Relaxed structures: I-42d CdSnAs2(110) on Pm-3m BaSnO3(100)

2 cells of CdSnAs2(110) on 6 of BaSnO3(100), with [1-10] along [010]; the film is strained by +3.2% and −4.7% in the plane and −0.1% along its normal. The learned potential PET-MAD placed the film on the substrate, for up to three pairs of terminations. DFT then relaxed up to 6 Å on each side of the interface, with the rest of the substrate held and the rest of the film rigid, and the same atoms of each slab alone.

The interface (44 As, 30 Ba, 22 Cd, 90 O and 52 Sn atoms), relaxed in r2SCAN+rVV10:
238
Lattice="8.2465 0 0 0 12.3698 0 0 0 56" pbc="T T F"
O 2.059 2.06 6.614
O 6.182 2.06 6.614
O 2.059 6.183 6.614
O 6.182 6.183 6.614
O 2.059 10.307 6.614
O 6.182 10.307 6.614
Ba 0.001 -0.001 6.739
Ba 4.125 -0.001 6.739
Ba 0.001 4.122 6.739
Ba 4.125 4.122 6.739
Ba 0.001 8.245 6.739
Ba 4.125 8.245 6.739
O 0 2.06 8.675
Sn 2.061 2.059 8.653
O 4.123 2.06 8.675
Sn 6.184 2.059 8.653
O 2.062 4.122 8.675
O 6.185 4.122 8.675
O 0 6.183 8.675
Sn 2.061 6.183 8.653
O 4.123 6.183 8.675
Sn 6.184 6.183 8.653
O 2.062 8.245 8.675
O 6.185 8.245 8.675
O 0 10.306 8.675
Sn 2.061 10.306 8.653
O 4.123 10.306 8.675
Sn 6.184 10.306 8.653
O 2.062 12.368 8.675
O 6.185 12.368 8.675
O 2.061 2.062 10.724
O 6.184 2.062 10.724
O 2.061 6.185 10.724
O 6.184 6.185 10.724
O 2.061 10.309 10.724
O 6.184 10.309 10.724
Ba 4.121 4.12 10.753
Ba 8.244 4.12 10.753
Ba 4.121 8.244 10.753
Ba 8.244 8.244 10.753
Ba 4.121 12.367 10.753
Ba 8.244 12.367 10.753
O 2.062 0 12.787
O 6.185 0 12.787
O 0 2.062 12.787
Sn 2.062 2.062 12.787
O 4.123 2.062 12.787
Sn 6.185 2.062 12.787
O 2.062 4.123 12.787
O 6.185 4.123 12.787
O 0 6.185 12.787
Sn 2.062 6.185 12.787
O 4.123 6.185 12.787
Sn 6.185 6.185 12.787
O 2.062 8.246 12.787
O 6.185 8.246 12.787
O 0 10.308 12.787
Sn 2.062 10.308 12.787
O 4.123 10.308 12.787
Sn 6.185 10.308 12.787
Ba 0 0 14.849
Ba 4.123 0 14.849
O 2.062 2.062 14.849
O 6.185 2.062 14.849
Ba 0 4.123 14.849
Ba 4.123 4.123 14.849
O 2.062 6.185 14.849
O 6.185 6.185 14.849
Ba 0 8.246 14.849
Ba 4.123 8.246 14.849
O 2.062 10.308 14.849
O 6.185 10.308 14.849
O 2.062 0 16.911
O 6.185 0 16.911
O 0 2.062 16.911
Sn 2.062 2.062 16.911
O 4.123 2.062 16.911
Sn 6.185 2.062 16.911
O 2.062 4.123 16.911
O 6.185 4.123 16.911
O 0 6.185 16.911
Sn 2.062 6.185 16.911
O 4.123 6.185 16.911
Sn 6.185 6.185 16.911
O 2.062 8.246 16.911
O 6.185 8.246 16.911
O 0 10.308 16.911
Sn 2.062 10.308 16.911
O 4.123 10.308 16.911
Sn 6.185 10.308 16.911
Ba 0 0 18.972
Ba 4.123 0 18.972
O 2.062 2.062 18.972
O 6.185 2.062 18.972
Ba 0 4.123 18.972
Ba 4.123 4.123 18.972
O 2.062 6.185 18.972
O 6.185 6.185 18.972
Ba 0 8.246 18.972
Ba 4.123 8.246 18.972
O 2.062 10.308 18.972
O 6.185 10.308 18.972
Sn 6.178 2.043 21.041
O 4.114 2.079 20.987
O 2.028 4.106 21.016
O 6.204 4.119 21.02
O -0.001 6.22 21.039
Sn 2.061 6.186 21.004
O 4.125 6.165 20.984
Sn 6.184 6.192 21.004
O 2.076 8.262 21.028
O 6.176 8.264 20.998
O 0.007 10.288 21.011
O 2.071 12.356 21.012
O 6.172 12.36 21.031
Sn 2.05 2.033 21.053
O 8.237 2.042 21.066
Sn 2.056 10.319 21.055
O 4.13 10.3 21.102
Sn 6.205 10.319 21.051
Ba 4.102 4.054 22.966
Ba 8.219 4.075 23.031
O 2.133 6.227 23.024
O 6.138 6.311 23.036
Ba 4.157 8.291 23.02
Ba 4.145 0.02 23.111
O 2.116 1.917 23.139
O 6.074 1.977 23.107
Ba 8.239 8.284 23.072
Ba 8.233 0.019 23.243
O 6.335 10.309 23.152
O 1.962 10.356 23.164
O 2.125 4.17 24.71
O 6.058 4.206 24.673
O 4.152 10.398 24.84
O 2.086 8.077 24.933
O 8.193 2.214 24.956
Sn 2.044 6.119 25.027
Sn 6.194 6.157 25.047
O 6.16 8.141 25.063
Sn 6.163 2.171 25.214
Sn 2.168 10.056 25.215
Sn 6.164 10.222 25.248
O 4.029 1.818 25.337
Sn 1.967 2.197 25.257
O 0.06 10.459 25.314
O 6.14 0.085 25.392
O 0.007 6.04 25.379
O 4.088 6.019 25.701
O 1.715 0.204 25.758
Cd 4.125 0.076 26.84
Sn 0.384 11.639 27.21
As 6.24 3.46 27.583
As 2.011 3.608 27.61
Sn 4.2 5.002 27.552
Cd 8.165 5.177 27.578
As 2.553 10.376 27.748
As 6.194 10.638 27.84
As 4.189 6.883 29.389
Sn 6.237 8.537 29.439
As 0.1 0.777 29.463
As 0.069 6.95 29.49
Cd 2.145 8.518 29.52
As 4.195 0.772 29.566
Sn 2.13 2.291 29.854
Cd 6.281 2.255 29.916
Cd 0.024 11.626 31.644
Sn 0.073 5.489 31.707
Cd 4.197 5.575 31.656
As 2.106 10.007 31.72
As 6.233 9.961 31.671
Sn 4.19 11.583 31.691
As 2.157 3.964 31.823
As 6.234 3.955 31.829
As 0.053 0.746 33.893
As 4.179 0.773 33.855
Sn 6.247 2.346 33.873
Cd 2.108 2.364 33.889
As 4.176 6.931 33.893
As 0.056 6.958 33.855
Sn 2.124 8.531 33.873
Cd 6.231 8.549 33.889
As 6.236 3.84 36.024
Sn 4.182 5.438 36.042
Cd 0.044 5.46 36.028
As 2.113 10.025 36.024
Sn 0.059 11.623 36.042
Cd 4.167 11.645 36.028
As 2.115 3.865 36.061
As 6.238 10.05 36.061
As 4.176 0.746 38.215
As 0.056 0.773 38.177
Sn 2.124 2.346 38.195
Cd 6.231 2.364 38.211
As 0.053 6.931 38.215
As 4.179 6.958 38.177
Cd 2.108 8.549 38.211
Sn 6.247 8.531 38.195
As 2.113 3.84 40.346
As 6.236 10.025 40.346
As 6.238 3.865 40.383
Sn 0.059 5.438 40.364
Cd 4.167 5.46 40.35
As 2.115 10.05 40.383
Cd 0.044 11.645 40.35
Sn 4.182 11.623 40.364
As 0.053 0.746 42.538
As 4.179 0.773 42.499
Sn 6.247 2.346 42.517
Cd 2.108 2.364 42.533
As 4.176 6.931 42.538
As 0.056 6.958 42.499
Sn 2.124 8.531 42.517
Cd 6.231 8.549 42.533
Cd 0.064 5.44 44.637
Cd 4.187 11.624 44.637
As 2.114 3.815 44.703
As 6.236 3.838 44.699
Sn 4.161 5.426 44.668
As 2.113 10.022 44.699
As 6.238 10 44.703
Sn 0.038 11.611 44.668
As 0.023 0.789 46.781
As 4.277 0.76 46.821
As 0.154 6.945 46.821
As 4.146 6.974 46.781
Sn 2.158 2.286 46.862
Sn 6.281 8.471 46.862
Cd 6.267 2.492 47.018
Cd 2.143 8.677 47.018
Cd 4.269 5.02 48.484
Sn 8.227 4.978 48.504
Cd 0.145 11.204 48.484
Sn 4.104 11.163 48.504
As 2.106 3.636 49.106
As 6.229 9.821 49.106
As 6.282 3.694 49.401
As 2.159 9.879 49.401

The strained slab of I-42d CdSnAs2(110) alone (44 As, 22 Cd and 22 Sn atoms), relaxed in r2SCAN+rVV10:
88
Lattice="8.2465 0 0 0 12.3698 0 0 0 35.84" pbc="T T F"
As 6.189 3.634 6.694
As 2.066 9.818 6.694
As 2.118 3.557 7.02
As 6.242 9.742 7.02
Sn 4.244 4.892 7.634
Cd 8.207 4.937 7.639
Sn 0.121 11.077 7.635
Cd 4.084 11.122 7.639
Cd 6.185 2.45 9.087
Cd 2.062 8.634 9.087
As 4.203 0.714 9.338
As 8.171 0.7 9.285
Sn 2.063 2.205 9.264
As 0.08 6.899 9.337
As 4.048 6.885 9.285
Sn 6.186 8.39 9.264
As 2.085 3.732 11.417
As 6.238 3.769 11.422
As 6.209 9.917 11.417
As 2.114 9.954 11.422
Cd 4.14 5.347 11.465
Sn 0.058 5.361 11.461
Cd 0.017 11.532 11.465
Sn 4.182 11.546 11.461
As 0.023 0.674 13.615
As 4.15 0.701 13.576
Cd 2.078 2.292 13.61
Sn 6.218 2.274 13.594
As 0.027 6.886 13.576
As 4.147 6.859 13.615
Sn 2.094 8.459 13.594
Cd 6.202 8.477 13.61
As 6.207 3.768 15.745
Cd 0.015 5.388 15.749
As 2.083 9.953 15.745
Cd 4.138 11.573 15.749
As 2.086 3.794 15.782
Sn 4.153 5.366 15.763
As 6.209 9.978 15.782
Sn 0.03 11.551 15.763
As 0.027 0.701 17.898
As 4.147 0.674 17.937
Sn 2.094 2.274 17.916
Cd 6.202 2.292 17.932
As 0.023 6.859 17.937
As 4.15 6.886 17.898
Cd 2.078 8.477 17.932
Sn 6.218 8.459 17.916
As 2.083 3.768 20.067
As 6.209 3.794 20.104
Sn 0.03 5.366 20.085
Cd 4.138 5.388 20.071
As 2.086 9.978 20.104
As 6.207 9.953 20.067
Cd 0.015 11.573 20.071
Sn 4.153 11.551 20.085
As 4.15 0.701 22.221
Sn 6.218 2.274 22.239
As 0.027 6.886 22.221
Sn 2.094 8.459 22.239
As 0.023 0.674 22.259
Cd 2.078 2.292 22.255
As 4.147 6.859 22.259
Cd 6.202 8.477 22.255
As 2.085 3.744 24.424
As 6.207 3.765 24.42
Cd 0.035 5.368 24.358
Sn 4.132 5.354 24.389
As 6.208 9.928 24.424
As 2.083 9.95 24.42
Sn 0.009 11.539 24.389
Cd 4.158 11.553 24.358
As 4.248 0.688 26.542
As 8.24 0.717 26.503
As 0.124 6.873 26.542
As 4.117 6.902 26.503
Sn 2.128 2.214 26.583
Sn 6.252 8.399 26.583
Cd 6.237 2.42 26.739
Cd 2.114 8.605 26.739
Cd 4.239 4.948 28.205
Sn 8.198 4.906 28.226
Cd 0.116 11.133 28.205
Sn 4.074 11.091 28.226
As 2.077 3.564 28.827
As 6.2 9.749 28.827
As 6.252 3.622 29.122
As 2.129 9.807 29.122

The interface (44 As, 30 Ba, 22 Cd, 90 O and 52 Sn atoms), relaxed in r2SCAN+rVV10:
238
Lattice="8.2465 0 0 0 12.3698 0 0 0 57.6" pbc="T T F"
O 4.122 2.059 7.043
O 8.245 2.059 7.043
O 2.064 4.122 7.043
O 6.187 4.122 7.043
O 4.122 6.182 7.043
O 8.245 6.182 7.043
O 2.064 8.245 7.043
O 6.187 8.245 7.043
O 4.122 10.306 7.043
O 8.245 10.306 7.043
O 2.064 12.368 7.043
O 6.187 12.368 7.043
Sn 2.06 2.06 7.061
Sn 6.183 2.06 7.061
Sn 2.06 6.184 7.061
Sn 6.183 6.184 7.061
Sn 2.06 10.307 7.061
Sn 6.183 10.307 7.061
Ba 4.122 4.12 9.034
Ba 8.245 4.12 9.034
Ba 4.122 8.243 9.034
Ba 8.245 8.243 9.034
Ba 4.122 12.366 9.034
Ba 8.245 12.366 9.034
O 2.062 2.061 9.088
O 6.185 2.061 9.088
O 2.062 6.184 9.088
O 6.185 6.184 9.088
O 2.062 10.307 9.088
O 6.185 10.307 9.088
O 0.001 2.061 11.144
Sn 2.062 2.06 11.15
O 4.124 2.061 11.144
Sn 6.186 2.06 11.15
O 2.064 4.122 11.145
O 6.187 4.122 11.145
O 0.001 6.185 11.144
Sn 2.062 6.183 11.15
O 4.124 6.185 11.144
Sn 6.186 6.183 11.15
O 2.064 8.245 11.145
O 6.187 8.245 11.145
O 0.001 10.308 11.144
Sn 2.062 10.306 11.15
O 4.124 10.308 11.144
Sn 6.186 10.306 11.15
O 2.064 12.368 11.145
O 6.187 12.368 11.145
Ba 0 0 13.204
Ba 4.123 0 13.204
O 2.062 2.062 13.204
O 6.185 2.062 13.204
Ba 0 4.123 13.204
Ba 4.123 4.123 13.204
O 2.062 6.185 13.204
O 6.185 6.185 13.204
Ba 0 8.246 13.204
Ba 4.123 8.246 13.204
O 2.062 10.308 13.204
O 6.185 10.308 13.204
O 2.062 0 15.266
O 6.185 0 15.266
O 0 2.062 15.266
Sn 2.062 2.062 15.266
O 4.123 2.062 15.266
Sn 6.185 2.062 15.266
O 2.062 4.123 15.266
O 6.185 4.123 15.266
O 0 6.185 15.266
Sn 2.062 6.185 15.266
O 4.123 6.185 15.266
Sn 6.185 6.185 15.266
O 2.062 8.246 15.266
O 6.185 8.246 15.266
O 0 10.308 15.266
Sn 2.062 10.308 15.266
O 4.123 10.308 15.266
Sn 6.185 10.308 15.266
Ba 0 0 17.328
Ba 4.123 0 17.328
O 2.062 2.062 17.328
O 6.185 2.062 17.328
Ba 0 4.123 17.328
Ba 4.123 4.123 17.328
O 2.062 6.185 17.328
O 6.185 6.185 17.328
Ba 0 8.246 17.328
Ba 4.123 8.246 17.328
O 2.062 10.308 17.328
O 6.185 10.308 17.328
O 2.062 0 19.389
O 6.185 0 19.389
O 0 2.062 19.389
Sn 2.062 2.062 19.389
O 4.123 2.062 19.389
Sn 6.185 2.062 19.389
O 2.062 4.123 19.389
O 6.185 4.123 19.389
O 0 6.185 19.389
Sn 2.062 6.185 19.389
O 4.123 6.185 19.389
Sn 6.185 6.185 19.389
O 2.062 8.246 19.389
O 6.185 8.246 19.389
O 0 10.308 19.389
Sn 2.062 10.308 19.389
O 4.123 10.308 19.389
Sn 6.185 10.308 19.389
O 2.066 2.061 21.42
Ba 4.152 4.15 21.446
Ba 8.216 4.151 21.447
O 2.054 6.107 21.448
O 6.189 6.167 21.435
Ba -0.001 8.237 21.439
Ba 4.122 8.238 21.441
O 6.184 10.333 21.428
O 2.063 10.396 21.449
Ba 4.152 12.355 21.43
Ba 8.219 12.355 21.434
O 6.182 2.062 21.484
Sn 2.06 2.078 23.409
O 4.114 6.169 23.445
O 2.06 8.246 23.384
O 6.184 8.245 23.432
O 0.002 10.334 23.434
O 4.122 10.321 23.437
O 6.187 0.021 23.471
O 6.184 4.115 23.464
O 0.002 6.171 23.471
Sn 2.06 6.184 23.524
Sn 6.18 6.179 23.519
Sn 2.062 10.302 23.516
Sn 6.186 10.294 23.491
O 0.062 2.063 23.641
Sn 6.187 2.085 23.59
O 2.062 0.071 23.666
O 4.06 2.072 23.657
O 2.058 4.072 23.658
Ba 0.013 8.249 25.45
O 6.153 6.2 25.518
O 2.083 6.265 25.526
Ba 4.106 8.232 25.474
O 2.057 10.226 25.516
O 6.193 10.31 25.506
Ba 4.213 12.263 25.455
Ba 8.167 12.264 25.489
O 6.199 2.086 25.594
Ba 4.123 4.228 25.638
Ba 8.219 4.222 25.637
O 1.985 2.609 26.636
As 0.028 6.613 28.422
Sn 2.087 1.897 28.493
As 4.048 0.274 28.588
As 4.2 6.581 28.611
As 8.21 0.381 28.699
Cd 6.041 1.766 29.085
Sn 6.311 7.918 29.276
Cd 2.057 7.962 29.252
As 1.977 3.611 30.595
As 6.212 3.706 30.84
Sn 4.043 5.164 30.835
Cd 0.035 5.351 30.787
As 6.119 9.895 30.906
Sn 0.02 11.401 30.895
Cd 4.097 11.644 30.935
As 2.142 9.887 30.963
Cd 2.017 2.287 32.895
As 0.026 0.577 33.021
Sn 6.228 2.19 33.007
As 4.096 6.699 32.979
As 8.242 6.753 33.026
Cd 6.146 8.322 33.05
As 4.109 0.68 33.107
Sn 2.068 8.326 33.057
As 2.059 3.659 35.193
As 6.186 3.686 35.155
Sn 0.007 5.258 35.173
Cd 4.114 5.276 35.189
As 6.183 9.844 35.193
As 2.063 9.87 35.155
Sn 4.13 11.443 35.173
Cd 8.238 11.461 35.189
As 4.12 0.568 37.324
Sn 2.066 2.165 37.342
Cd 6.174 2.187 37.328
As 8.243 6.753 37.324
Cd 2.051 8.372 37.328
Sn 6.189 8.35 37.342
As 8.245 0.593 37.361
As 4.122 6.778 37.361
As 2.063 3.686 39.477
As 6.183 3.659 39.515
Sn 4.13 5.258 39.495
Cd 8.238 5.276 39.511
As 2.059 9.844 39.515
As 6.186 9.87 39.477
Sn 0.007 11.443 39.495
Cd 4.114 11.461 39.511
As 8.243 0.568 41.646
Cd 2.051 2.187 41.65
As 4.12 6.753 41.646
Cd 6.174 8.372 41.65
As 4.122 0.593 41.683
Sn 6.189 2.165 41.664
As 8.245 6.778 41.683
Sn 2.066 8.35 41.664
As 2.059 3.659 43.837
As 6.186 3.686 43.799
Sn 0.007 5.258 43.817
Cd 4.114 5.276 43.833
As 6.183 9.844 43.837
As 2.063 9.87 43.799
Sn 4.13 11.443 43.817
Cd 8.238 11.461 43.833
Cd 6.194 2.167 45.937
Cd 2.071 8.352 45.937
As 8.244 0.543 46.002
As 4.119 0.565 45.998
Sn 2.045 2.153 45.968
As 4.121 6.728 46.002
As 8.243 6.75 45.998
Sn 6.168 8.338 45.968
As 2.029 3.702 48.081
As 6.284 3.673 48.121
As 2.16 9.858 48.121
As 6.153 9.887 48.081
Sn 4.165 5.198 48.162
Sn 0.041 11.383 48.162
Cd 0.027 5.404 48.318
Cd 4.15 11.589 48.318
Cd 2.152 1.747 49.783
Sn 6.111 1.705 49.804
Sn 1.987 7.89 49.804
Cd 6.275 7.932 49.783
As 8.236 0.363 50.406
As 4.113 6.548 50.406
As 4.165 0.422 50.701
As 0.042 6.607 50.701
